Relaxed structures from a DFT study of an adlayer of MoCp on Mo/N-terminated β-Mo2N(001)

They can include metastable forms and reference structures, such as a clean host or a free molecule. Learned potentials proposed many of the starting structures, and made any amorphous part.

A slab (C5H5Mo109N54), relaxed in rev-vdW-DF2 with the first 108 atoms held:
173
Lattice="12.7318 0 0 0 12.7318 0 0 0 30" pbc="T T F"
Mo 2.132 0 6
Mo 6.376 0 6
Mo 10.62 0 6
Mo 2.132 4.244 6
Mo 6.376 4.244 6
Mo 10.62 4.244 6
Mo 2.132 8.488 6
Mo 6.376 8.488 6
Mo 10.62 8.488 6
N 0.01 0 6.094
N 4.254 0 6.094
N 8.498 0 6.094
N 0.01 4.244 6.094
N 4.254 4.244 6.094
N 8.498 4.244 6.094
N 0.01 8.488 6.094
N 4.254 8.488 6.094
N 8.498 8.488 6.094
Mo 0.01 2.122 6.189
Mo 4.254 2.122 6.189
Mo 8.498 2.122 6.189
Mo 0.01 6.366 6.189
Mo 4.254 6.366 6.189
Mo 8.498 6.366 6.189
Mo 0.01 10.61 6.189
Mo 4.254 10.61 6.189
Mo 8.498 10.61 6.189
Mo 2.132 2.122 7.997
Mo 6.376 2.122 7.997
Mo 10.62 2.122 7.997
Mo 2.132 6.366 7.997
Mo 6.376 6.366 7.997
Mo 10.62 6.366 7.997
Mo 2.132 10.61 7.997
Mo 6.376 10.61 7.997
Mo 10.62 10.61 7.997
N 2.132 0 8.091
N 6.376 0 8.091
N 10.62 0 8.091
N 2.132 4.244 8.091
N 6.376 4.244 8.091
N 10.62 4.244 8.091
N 2.132 8.488 8.091
N 6.376 8.488 8.091
N 10.62 8.488 8.091
Mo 0.01 0 8.185
Mo 4.254 0 8.185
Mo 8.498 0 8.185
Mo 0.01 4.244 8.185
Mo 4.254 4.244 8.185
Mo 8.498 4.244 8.185
Mo 0.01 8.488 8.185
Mo 4.254 8.488 8.185
Mo 8.498 8.488 8.185
Mo 0.01 2.122 9.993
Mo 4.254 2.122 9.993
Mo 8.498 2.122 9.993
Mo 0.01 6.366 9.993
Mo 4.254 6.366 9.993
Mo 8.498 6.366 9.993
Mo 0.01 10.61 9.993
Mo 4.254 10.61 9.993
Mo 8.498 10.61 9.993
N 2.132 2.122 10.088
N 6.376 2.122 10.088
N 10.62 2.122 10.088
N 2.132 6.366 10.088
N 6.376 6.366 10.088
N 10.62 6.366 10.088
N 2.132 10.61 10.088
N 6.376 10.61 10.088
N 10.62 10.61 10.088
Mo 2.132 0 10.182
Mo 6.376 0 10.182
Mo 10.62 0 10.182
Mo 2.132 4.244 10.182
Mo 6.376 4.244 10.182
Mo 10.62 4.244 10.182
Mo 2.132 8.488 10.182
Mo 6.376 8.488 10.182
Mo 10.62 8.488 10.182
Mo 0.01 0 11.99
Mo 4.254 0 11.99
Mo 8.498 0 11.99
Mo 0.01 4.244 11.99
Mo 4.254 4.244 11.99
Mo 8.498 4.244 11.99
Mo 0.01 8.488 11.99
Mo 4.254 8.488 11.99
Mo 8.498 8.488 11.99
N 0.01 2.122 12.084
N 4.254 2.122 12.084
N 8.498 2.122 12.084
N 0.01 6.366 12.084
N 4.254 6.366 12.084
N 8.498 6.366 12.084
N 0.01 10.61 12.084
N 4.254 10.61 12.084
N 8.498 10.61 12.084
Mo 2.132 2.122 12.178
Mo 6.376 2.122 12.178
Mo 10.62 2.122 12.178
Mo 2.132 6.366 12.178
Mo 6.376 6.366 12.178
Mo 10.62 6.366 12.178
Mo 2.132 10.61 12.178
Mo 6.376 10.61 12.178
Mo 10.62 10.61 12.178
N 0.008 0 14.046
Mo 2.136 0 14.145
N 4.253 0 14.056
Mo 6.376 0 14.139
N 8.495 0 14.052
Mo 10.613 0 14.135
N 0.003 4.247 14.056
Mo 2.118 4.213 14.107
N 4.251 4.246 14.051
N 8.5 4.25 14.056
N 0.003 8.485 14.056
Mo 2.118 8.519 14.107
N 4.251 8.486 14.051
N 8.5 8.482 14.056
Mo 0.022 2.108 14.245
Mo 6.374 4.259 14.151
Mo 10.632 4.255 14.157
Mo 4.312 6.366 14.236
Mo 8.447 6.366 14.244
Mo 6.373 8.473 14.151
Mo 10.632 8.476 14.157
Mo 0.022 10.624 14.245
Mo 4.235 2.121 14.258
Mo 8.502 2.124 14.255
Mo 0.013 6.366 14.287
Mo 4.235 10.611 14.258
Mo 8.502 10.608 14.255
Mo 0.017 0 16.038
Mo 2.134 2.121 15.979
Mo 6.371 2.115 15.961
Mo 10.601 2.107 15.968
Mo 6.379 6.366 15.981
Mo 2.134 10.611 15.979
Mo 6.371 10.617 15.961
Mo 10.601 10.625 15.968
Mo 4.251 0 16.053
Mo 8.504 0 16.05
Mo 4.295 4.22 16.05
Mo 8.483 4.22 16.051
Mo 12.727 4.247 16.095
Mo 2.146 6.366 16.065
Mo 10.619 6.366 16.075
Mo 4.294 8.511 16.05
Mo 8.483 8.511 16.051
Mo 12.727 8.484 16.096
N 2.192 4.19 16.238
N 2.192 8.542 16.238
N 2.129 0 16.316
N 6.378 0 16.296
N 10.628 0 16.303
N 6.389 4.247 16.331
N 10.593 4.189 16.288
N 6.389 8.485 16.331
N 10.593 8.543 16.289
Mo 0.209 6.365 17.634
H 9.855 6.366 18.272
C 10.883 6.364 18.691
H 11.274 4.167 19.018
H 11.277 8.56 19.025
C 11.59 5.198 19.155
C 11.592 7.529 19.158
C 0.001 5.649 19.877
C 0.002 7.073 19.879
H 0.759 5.013 20.327
H 0.762 7.707 20.331

A slab (C5H5Mo109N54), relaxed in rev-vdW-DF2 with the first 108 atoms held:
173
Lattice="12.7318 0 0 0 12.7318 0 0 0 30" pbc="T T F"
Mo 2.132 0 6
Mo 6.376 0 6
Mo 10.62 0 6
Mo 2.132 4.244 6
Mo 6.376 4.244 6
Mo 10.62 4.244 6
Mo 2.132 8.488 6
Mo 6.376 8.488 6
Mo 10.62 8.488 6
N 0.01 0 6.094
N 4.254 0 6.094
N 8.498 0 6.094
N 0.01 4.244 6.094
N 4.254 4.244 6.094
N 8.498 4.244 6.094
N 0.01 8.488 6.094
N 4.254 8.488 6.094
N 8.498 8.488 6.094
Mo 0.01 2.122 6.189
Mo 4.254 2.122 6.189
Mo 8.498 2.122 6.189
Mo 0.01 6.366 6.189
Mo 4.254 6.366 6.189
Mo 8.498 6.366 6.189
Mo 0.01 10.61 6.189
Mo 4.254 10.61 6.189
Mo 8.498 10.61 6.189
Mo 2.132 2.122 7.997
Mo 6.376 2.122 7.997
Mo 10.62 2.122 7.997
Mo 2.132 6.366 7.997
Mo 6.376 6.366 7.997
Mo 10.62 6.366 7.997
Mo 2.132 10.61 7.997
Mo 6.376 10.61 7.997
Mo 10.62 10.61 7.997
N 2.132 0 8.091
N 6.376 0 8.091
N 10.62 0 8.091
N 2.132 4.244 8.091
N 6.376 4.244 8.091
N 10.62 4.244 8.091
N 2.132 8.488 8.091
N 6.376 8.488 8.091
N 10.62 8.488 8.091
Mo 0.01 0 8.185
Mo 4.254 0 8.185
Mo 8.498 0 8.185
Mo 0.01 4.244 8.185
Mo 4.254 4.244 8.185
Mo 8.498 4.244 8.185
Mo 0.01 8.488 8.185
Mo 4.254 8.488 8.185
Mo 8.498 8.488 8.185
Mo 0.01 2.122 9.993
Mo 4.254 2.122 9.993
Mo 8.498 2.122 9.993
Mo 0.01 6.366 9.993
Mo 4.254 6.366 9.993
Mo 8.498 6.366 9.993
Mo 0.01 10.61 9.993
Mo 4.254 10.61 9.993
Mo 8.498 10.61 9.993
N 2.132 2.122 10.088
N 6.376 2.122 10.088
N 10.62 2.122 10.088
N 2.132 6.366 10.088
N 6.376 6.366 10.088
N 10.62 6.366 10.088
N 2.132 10.61 10.088
N 6.376 10.61 10.088
N 10.62 10.61 10.088
Mo 2.132 0 10.182
Mo 6.376 0 10.182
Mo 10.62 0 10.182
Mo 2.132 4.244 10.182
Mo 6.376 4.244 10.182
Mo 10.62 4.244 10.182
Mo 2.132 8.488 10.182
Mo 6.376 8.488 10.182
Mo 10.62 8.488 10.182
Mo 0.01 0 11.99
Mo 4.254 0 11.99
Mo 8.498 0 11.99
Mo 0.01 4.244 11.99
Mo 4.254 4.244 11.99
Mo 8.498 4.244 11.99
Mo 0.01 8.488 11.99
Mo 4.254 8.488 11.99
Mo 8.498 8.488 11.99
N 0.01 2.122 12.084
N 4.254 2.122 12.084
N 8.498 2.122 12.084
N 0.01 6.366 12.084
N 4.254 6.366 12.084
N 8.498 6.366 12.084
N 0.01 10.61 12.084
N 4.254 10.61 12.084
N 8.498 10.61 12.084
Mo 2.132 2.122 12.178
Mo 6.376 2.122 12.178
Mo 10.62 2.122 12.178
Mo 2.132 6.366 12.178
Mo 6.376 6.366 12.178
Mo 10.62 6.366 12.178
Mo 2.132 10.61 12.178
Mo 6.376 10.61 12.178
Mo 10.62 10.61 12.178
Mo 6.376 0 13.917
N 0.01 0 14.063
N 4.257 0 14.08
N 8.495 0 14.08
N 0.01 4.241 14.06
Mo 2.134 4.233 14.15
N 4.257 4.245 14.054
N 8.496 4.245 14.054
Mo 10.618 4.233 14.15
Mo 6.376 4.289 14.117
Mo 6.376 8.443 14.118
N 0.01 8.491 14.06
Mo 2.134 8.499 14.15
N 4.256 8.487 14.054
N 8.496 8.487 14.054
Mo 10.618 8.499 14.15
Mo 2.14 0 14.157
Mo 10.612 0 14.158
Mo 0.01 2.124 14.263
Mo 4.221 2.112 14.258
Mo 8.531 2.113 14.258
Mo 0.01 6.366 14.259
Mo 4.287 6.366 14.267
Mo 8.464 6.366 14.267
Mo 0.01 10.607 14.263
Mo 4.221 10.619 14.259
Mo 8.531 10.619 14.258
N 6.378 12.729 15.909
Mo 2.131 2.126 15.98
Mo 6.375 2.124 16.04
Mo 10.621 2.126 15.98
Mo 4.265 4.223 16.048
Mo 8.487 4.222 16.048
Mo 2.129 6.366 15.964
Mo 6.376 6.365 16.002
Mo 10.623 6.366 15.964
Mo 4.265 8.508 16.048
Mo 8.487 8.508 16.048
Mo 2.131 10.606 15.98
Mo 6.376 10.606 16.039
Mo 10.62 10.606 15.98
Mo 0.01 0 16.058
Mo 4.166 0 16.112
Mo 8.588 0 16.111
Mo 0.01 4.275 16.058
Mo 0.01 8.457 16.058
N 2.138 4.242 16.313
N 10.614 4.242 16.313
N 6.376 4.258 16.312
N 2.138 8.49 16.313
N 6.376 8.471 16.312
N 10.614 8.49 16.313
N 2.091 0 16.378
N 10.663 0 16.379
Mo 6.372 0.006 17.856
C 5.181 0.299 19.844
H 4.126 0.556 19.834
C 6.275 1.223 19.836
H 6.198 2.306 19.818
C 7.486 0.464 19.878
H 8.494 0.869 19.881
H 5.152 10.788 19.895
H 7.838 10.983 19.927
C 5.723 11.712 19.9
C 7.138 11.815 19.921

A slab (C5H5Mo109N54), relaxed in rev-vdW-DF2 with the first 108 atoms held:
173
Lattice="12.7318 0 0 0 12.7318 0 0 0 30" pbc="T T F"
Mo 2.132 0 6
Mo 6.376 0 6
Mo 10.62 0 6
Mo 2.132 4.244 6
Mo 6.376 4.244 6
Mo 10.62 4.244 6
Mo 2.132 8.488 6
Mo 6.376 8.488 6
Mo 10.62 8.488 6
N 0.01 0 6.094
N 4.254 0 6.094
N 8.498 0 6.094
N 0.01 4.244 6.094
N 4.254 4.244 6.094
N 8.498 4.244 6.094
N 0.01 8.488 6.094
N 4.254 8.488 6.094
N 8.498 8.488 6.094
Mo 0.01 2.122 6.189
Mo 4.254 2.122 6.189
Mo 8.498 2.122 6.189
Mo 0.01 6.366 6.189
Mo 4.254 6.366 6.189
Mo 8.498 6.366 6.189
Mo 0.01 10.61 6.189
Mo 4.254 10.61 6.189
Mo 8.498 10.61 6.189
Mo 2.132 2.122 7.997
Mo 6.376 2.122 7.997
Mo 10.62 2.122 7.997
Mo 2.132 6.366 7.997
Mo 6.376 6.366 7.997
Mo 10.62 6.366 7.997
Mo 2.132 10.61 7.997
Mo 6.376 10.61 7.997
Mo 10.62 10.61 7.997
N 2.132 0 8.091
N 6.376 0 8.091
N 10.62 0 8.091
N 2.132 4.244 8.091
N 6.376 4.244 8.091
N 10.62 4.244 8.091
N 2.132 8.488 8.091
N 6.376 8.488 8.091
N 10.62 8.488 8.091
Mo 0.01 0 8.185
Mo 4.254 0 8.185
Mo 8.498 0 8.185
Mo 0.01 4.244 8.185
Mo 4.254 4.244 8.185
Mo 8.498 4.244 8.185
Mo 0.01 8.488 8.185
Mo 4.254 8.488 8.185
Mo 8.498 8.488 8.185
Mo 0.01 2.122 9.993
Mo 4.254 2.122 9.993
Mo 8.498 2.122 9.993
Mo 0.01 6.366 9.993
Mo 4.254 6.366 9.993
Mo 8.498 6.366 9.993
Mo 0.01 10.61 9.993
Mo 4.254 10.61 9.993
Mo 8.498 10.61 9.993
N 2.132 2.122 10.088
N 6.376 2.122 10.088
N 10.62 2.122 10.088
N 2.132 6.366 10.088
N 6.376 6.366 10.088
N 10.62 6.366 10.088
N 2.132 10.61 10.088
N 6.376 10.61 10.088
N 10.62 10.61 10.088
Mo 2.132 0 10.182
Mo 6.376 0 10.182
Mo 10.62 0 10.182
Mo 2.132 4.244 10.182
Mo 6.376 4.244 10.182
Mo 10.62 4.244 10.182
Mo 2.132 8.488 10.182
Mo 6.376 8.488 10.182
Mo 10.62 8.488 10.182
Mo 0.01 0 11.99
Mo 4.254 0 11.99
Mo 8.498 0 11.99
Mo 0.01 4.244 11.99
Mo 4.254 4.244 11.99
Mo 8.498 4.244 11.99
Mo 0.01 8.488 11.99
Mo 4.254 8.488 11.99
Mo 8.498 8.488 11.99
N 0.01 2.122 12.084
N 4.254 2.122 12.084
N 8.498 2.122 12.084
N 0.01 6.366 12.084
N 4.254 6.366 12.084
N 8.498 6.366 12.084
N 0.01 10.61 12.084
N 4.254 10.61 12.084
N 8.498 10.61 12.084
Mo 2.132 2.122 12.178
Mo 6.376 2.122 12.178
Mo 10.62 2.122 12.178
Mo 2.132 6.366 12.178
Mo 6.376 6.366 12.178
Mo 10.62 6.366 12.178
Mo 2.132 10.61 12.178
Mo 6.376 10.61 12.178
Mo 10.62 10.61 12.178
N 4.254 4.242 14.044
Mo 2.149 0.004 14.135
Mo 6.358 0.004 14.136
N 0.009 4.242 14.054
Mo 2.127 4.245 14.142
Mo 6.38 4.246 14.142
N 8.498 4.242 14.054
Mo 10.62 4.24 14.14
N 0.012 8.492 14.055
Mo 2.148 8.48 14.128
N 4.254 8.489 14.056
Mo 6.36 8.479 14.128
N 8.495 8.492 14.055
N 0.011 12.726 14.053
N 4.254 12.72 14.054
N 8.496 12.726 14.053
Mo 4.254 2.134 14.25
Mo 4.254 6.35 14.243
Mo 10.62 8.506 14.154
Mo 8.551 10.61 14.242
Mo 12.687 10.61 14.241
Mo 10.619 12.716 14.157
Mo 0.015 2.12 14.255
Mo 8.492 2.12 14.255
Mo 0.026 6.366 14.258
Mo 8.481 6.366 14.258
Mo 4.254 10.616 14.285
Mo 2.112 2.138 15.972
Mo 6.395 2.138 15.973
Mo 10.619 2.128 15.961
Mo 4.254 4.229 16.036
Mo 2.107 6.361 15.965
Mo 6.398 6.361 15.966
Mo 10.619 6.358 15.959
Mo 2.137 10.612 16.044
Mo 6.371 10.61 16.046
Mo 10.62 10.611 15.978
Mo 4.253 0.005 16.127
Mo 8.522 0.019 16.051
Mo 12.717 0.019 16.05
Mo 0.014 4.242 16.051
Mo 8.493 4.242 16.051
Mo 4.252 8.507 16.091
Mo 8.527 8.468 16.052
Mo 12.711 8.468 16.052
N 2.083 0.065 16.262
N 6.424 0.065 16.263
N 10.619 4.243 16.296
N 2.138 4.251 16.313
N 6.369 4.251 16.314
N 2.086 8.447 16.259
N 6.42 8.446 16.259
N 10.619 8.489 16.334
N 10.619 12.728 16.334
Mo 4.255 10.666 17.626
H 4.171 7.671 18.543
C 4.197 8.704 18.915
H 2.017 9.211 19.147
H 6.4 9.083 19.171
C 5.376 9.424 19.299
C 3.058 9.492 19.284
C 3.538 10.693 19.886
C 4.96 10.65 19.893
H 2.924 11.513 20.249
H 5.618 11.434 20.261

A slab (C5H5Mo109N54), relaxed in rev-vdW-DF2 with the first 108 atoms held:
173
Lattice="12.7318 0 0 0 12.7318 0 0 0 30" pbc="T T F"
Mo 2.132 0 6
Mo 6.376 0 6
Mo 10.62 0 6
Mo 2.132 4.244 6
Mo 6.376 4.244 6
Mo 10.62 4.244 6
Mo 2.132 8.488 6
Mo 6.376 8.488 6
Mo 10.62 8.488 6
N 0.01 0 6.094
N 4.254 0 6.094
N 8.498 0 6.094
N 0.01 4.244 6.094
N 4.254 4.244 6.094
N 8.498 4.244 6.094
N 0.01 8.488 6.094
N 4.254 8.488 6.094
N 8.498 8.488 6.094
Mo 0.01 2.122 6.189
Mo 4.254 2.122 6.189
Mo 8.498 2.122 6.189
Mo 0.01 6.366 6.189
Mo 4.254 6.366 6.189
Mo 8.498 6.366 6.189
Mo 0.01 10.61 6.189
Mo 4.254 10.61 6.189
Mo 8.498 10.61 6.189
Mo 2.132 2.122 7.997
Mo 6.376 2.122 7.997
Mo 10.62 2.122 7.997
Mo 2.132 6.366 7.997
Mo 6.376 6.366 7.997
Mo 10.62 6.366 7.997
Mo 2.132 10.61 7.997
Mo 6.376 10.61 7.997
Mo 10.62 10.61 7.997
N 2.132 0 8.091
N 6.376 0 8.091
N 10.62 0 8.091
N 2.132 4.244 8.091
N 6.376 4.244 8.091
N 10.62 4.244 8.091
N 2.132 8.488 8.091
N 6.376 8.488 8.091
N 10.62 8.488 8.091
Mo 0.01 0 8.185
Mo 4.254 0 8.185
Mo 8.498 0 8.185
Mo 0.01 4.244 8.185
Mo 4.254 4.244 8.185
Mo 8.498 4.244 8.185
Mo 0.01 8.488 8.185
Mo 4.254 8.488 8.185
Mo 8.498 8.488 8.185
Mo 0.01 2.122 9.993
Mo 4.254 2.122 9.993
Mo 8.498 2.122 9.993
Mo 0.01 6.366 9.993
Mo 4.254 6.366 9.993
Mo 8.498 6.366 9.993
Mo 0.01 10.61 9.993
Mo 4.254 10.61 9.993
Mo 8.498 10.61 9.993
N 2.132 2.122 10.088
N 6.376 2.122 10.088
N 10.62 2.122 10.088
N 2.132 6.366 10.088
N 6.376 6.366 10.088
N 10.62 6.366 10.088
N 2.132 10.61 10.088
N 6.376 10.61 10.088
N 10.62 10.61 10.088
Mo 2.132 0 10.182
Mo 6.376 0 10.182
Mo 10.62 0 10.182
Mo 2.132 4.244 10.182
Mo 6.376 4.244 10.182
Mo 10.62 4.244 10.182
Mo 2.132 8.488 10.182
Mo 6.376 8.488 10.182
Mo 10.62 8.488 10.182
Mo 0.01 0 11.99
Mo 4.254 0 11.99
Mo 8.498 0 11.99
Mo 0.01 4.244 11.99
Mo 4.254 4.244 11.99
Mo 8.498 4.244 11.99
Mo 0.01 8.488 11.99
Mo 4.254 8.488 11.99
Mo 8.498 8.488 11.99
N 0.01 2.122 12.084
N 4.254 2.122 12.084
N 8.498 2.122 12.084
N 0.01 6.366 12.084
N 4.254 6.366 12.084
N 8.498 6.366 12.084
N 0.01 10.61 12.084
N 4.254 10.61 12.084
N 8.498 10.61 12.084
Mo 2.132 2.122 12.178
Mo 6.376 2.122 12.178
Mo 10.62 2.122 12.178
Mo 2.132 6.366 12.178
Mo 6.376 6.366 12.178
Mo 10.62 6.366 12.178
Mo 2.132 10.61 12.178
Mo 6.376 10.61 12.178
Mo 10.62 10.61 12.178
N 4.256 8.488 14.046
N 0.013 0.002 14.051
N 4.261 0.003 14.056
N 8.496 0.007 14.056
N 0.013 4.242 14.051
N 4.261 4.241 14.056
N 8.496 4.238 14.056
Mo 2.146 4.275 14.107
N 0.011 8.488 14.056
Mo 2.128 8.488 14.145
Mo 6.383 8.488 14.135
N 8.501 8.488 14.052
Mo 10.62 8.488 14.139
Mo 2.146 12.701 14.107
Mo 6.364 0.011 14.157
Mo 10.622 0.015 14.151
Mo 8.549 2.122 14.244
Mo 12.683 2.122 14.236
Mo 6.364 4.233 14.157
Mo 10.622 4.229 14.151
Mo 4.242 6.38 14.245
Mo 4.242 10.596 14.245
Mo 4.251 2.122 14.287
Mo 0.029 6.367 14.258
Mo 8.494 6.364 14.255
Mo 0.029 10.609 14.258
Mo 8.494 10.611 14.255
Mo 10.617 2.122 15.981
Mo 2.13 6.367 15.979
Mo 6.395 6.381 15.968
Mo 10.625 6.373 15.961
Mo 4.247 8.488 16.038
Mo 2.13 10.609 15.979
Mo 6.395 10.595 15.968
Mo 10.625 10.603 15.961
Mo 4.269 0.004 16.096
Mo 2.119 2.122 16.064
Mo 6.378 2.122 16.075
Mo 4.269 4.242 16.095
Mo 8.513 4.267 16.051
Mo 12.701 4.268 16.05
Mo 0.013 8.488 16.053
Mo 8.491 8.488 16.05
Mo 8.513 12.708 16.051
Mo 12.701 12.708 16.05
N 2.072 4.298 16.238
N 2.072 12.678 16.238
N 10.607 0.003 16.332
N 10.607 4.241 16.331
N 6.403 4.299 16.288
N 2.135 8.488 16.316
N 6.368 8.488 16.303
N 10.618 8.488 16.296
N 6.403 12.677 16.289
Mo 4.056 2.124 17.634
H 7.143 2.111 18.27
C 6.115 2.118 18.69
H 5.735 4.317 19.013
H 5.71 12.656 19.028
C 5.401 0.958 19.16
C 5.414 3.289 19.152
C 4.262 1.42 19.881
C 4.27 2.845 19.876
H 3.499 0.791 20.334
H 3.515 3.485 20.324

A slab (C5H5Mo109N54), relaxed in rev-vdW-DF2 with the first 108 atoms held:
173
Lattice="12.7318 0 0 0 12.7318 0 0 0 30" pbc="T T F"
Mo 2.132 0 6
Mo 6.376 0 6
Mo 10.62 0 6
Mo 2.132 4.244 6
Mo 6.376 4.244 6
Mo 10.62 4.244 6
Mo 2.132 8.488 6
Mo 6.376 8.488 6
Mo 10.62 8.488 6
N 0.01 0 6.094
N 4.254 0 6.094
N 8.498 0 6.094
N 0.01 4.244 6.094
N 4.254 4.244 6.094
N 8.498 4.244 6.094
N 0.01 8.488 6.094
N 4.254 8.488 6.094
N 8.498 8.488 6.094
Mo 0.01 2.122 6.189
Mo 4.254 2.122 6.189
Mo 8.498 2.122 6.189
Mo 0.01 6.366 6.189
Mo 4.254 6.366 6.189
Mo 8.498 6.366 6.189
Mo 0.01 10.61 6.189
Mo 4.254 10.61 6.189
Mo 8.498 10.61 6.189
Mo 2.132 2.122 7.997
Mo 6.376 2.122 7.997
Mo 10.62 2.122 7.997
Mo 2.132 6.366 7.997
Mo 6.376 6.366 7.997
Mo 10.62 6.366 7.997
Mo 2.132 10.61 7.997
Mo 6.376 10.61 7.997
Mo 10.62 10.61 7.997
N 2.132 0 8.091
N 6.376 0 8.091
N 10.62 0 8.091
N 2.132 4.244 8.091
N 6.376 4.244 8.091
N 10.62 4.244 8.091
N 2.132 8.488 8.091
N 6.376 8.488 8.091
N 10.62 8.488 8.091
Mo 0.01 0 8.185
Mo 4.254 0 8.185
Mo 8.498 0 8.185
Mo 0.01 4.244 8.185
Mo 4.254 4.244 8.185
Mo 8.498 4.244 8.185
Mo 0.01 8.488 8.185
Mo 4.254 8.488 8.185
Mo 8.498 8.488 8.185
Mo 0.01 2.122 9.993
Mo 4.254 2.122 9.993
Mo 8.498 2.122 9.993
Mo 0.01 6.366 9.993
Mo 4.254 6.366 9.993
Mo 8.498 6.366 9.993
Mo 0.01 10.61 9.993
Mo 4.254 10.61 9.993
Mo 8.498 10.61 9.993
N 2.132 2.122 10.088
N 6.376 2.122 10.088
N 10.62 2.122 10.088
N 2.132 6.366 10.088
N 6.376 6.366 10.088
N 10.62 6.366 10.088
N 2.132 10.61 10.088
N 6.376 10.61 10.088
N 10.62 10.61 10.088
Mo 2.132 0 10.182
Mo 6.376 0 10.182
Mo 10.62 0 10.182
Mo 2.132 4.244 10.182
Mo 6.376 4.244 10.182
Mo 10.62 4.244 10.182
Mo 2.132 8.488 10.182
Mo 6.376 8.488 10.182
Mo 10.62 8.488 10.182
Mo 0.01 0 11.99
Mo 4.254 0 11.99
Mo 8.498 0 11.99
Mo 0.01 4.244 11.99
Mo 4.254 4.244 11.99
Mo 8.498 4.244 11.99
Mo 0.01 8.488 11.99
Mo 4.254 8.488 11.99
Mo 8.498 8.488 11.99
N 0.01 2.122 12.084
N 4.254 2.122 12.084
N 8.498 2.122 12.084
N 0.01 6.366 12.084
N 4.254 6.366 12.084
N 8.498 6.366 12.084
N 0.01 10.61 12.084
N 4.254 10.61 12.084
N 8.498 10.61 12.084
Mo 2.132 2.122 12.178
Mo 6.376 2.122 12.178
Mo 10.62 2.122 12.178
Mo 2.132 6.366 12.178
Mo 6.376 6.366 12.178
Mo 10.62 6.366 12.178
Mo 2.132 10.61 12.178
Mo 6.376 10.61 12.178
Mo 10.62 10.61 12.178
N 4.256 8.488 14.045
N 0.013 0.002 14.051
N 4.261 0.003 14.056
N 8.496 0.006 14.056
N 0.013 4.242 14.051
N 4.261 4.241 14.056
N 8.496 4.237 14.056
Mo 2.146 4.275 14.106
N 0.011 8.488 14.056
Mo 2.128 8.488 14.145
Mo 6.383 8.488 14.135
N 8.501 8.488 14.052
Mo 10.62 8.488 14.139
Mo 2.146 12.702 14.107
Mo 6.363 0.011 14.157
Mo 10.623 0.014 14.151
Mo 8.549 2.122 14.244
Mo 12.683 2.122 14.237
Mo 6.363 4.232 14.157
Mo 10.623 4.229 14.151
Mo 4.242 6.38 14.245
Mo 4.242 10.596 14.244
Mo 4.25 2.122 14.287
Mo 0.029 6.367 14.258
Mo 8.494 6.364 14.255
Mo 0.029 10.609 14.258
Mo 8.495 10.611 14.255
Mo 10.617 2.122 15.981
Mo 2.131 6.367 15.979
Mo 6.395 6.381 15.968
Mo 10.625 6.373 15.961
Mo 4.247 8.488 16.038
Mo 2.13 10.608 15.979
Mo 6.395 10.594 15.968
Mo 10.625 10.603 15.961
Mo 4.269 0.003 16.096
Mo 2.12 2.122 16.065
Mo 6.378 2.122 16.075
Mo 4.269 4.24 16.095
Mo 8.513 4.268 16.051
Mo 12.701 4.268 16.05
Mo 0.013 8.488 16.053
Mo 8.491 8.488 16.05
Mo 8.512 12.708 16.051
Mo 12.701 12.708 16.05
N 2.072 4.298 16.237
N 2.072 12.678 16.237
N 10.606 0.003 16.332
N 10.607 4.241 16.332
N 6.403 4.299 16.288
N 2.135 8.488 16.316
N 6.368 8.488 16.303
N 10.618 8.488 16.296
N 6.403 12.676 16.288
Mo 4.057 2.119 17.635
H 7.145 2.125 18.262
C 6.117 2.123 18.684
H 5.721 4.319 19.015
H 5.732 12.658 19.017
C 5.415 0.957 19.153
C 5.409 3.288 19.152
C 4.275 1.408 19.88
C 4.272 2.832 19.879
H 3.519 0.772 20.334
H 3.512 3.465 20.331
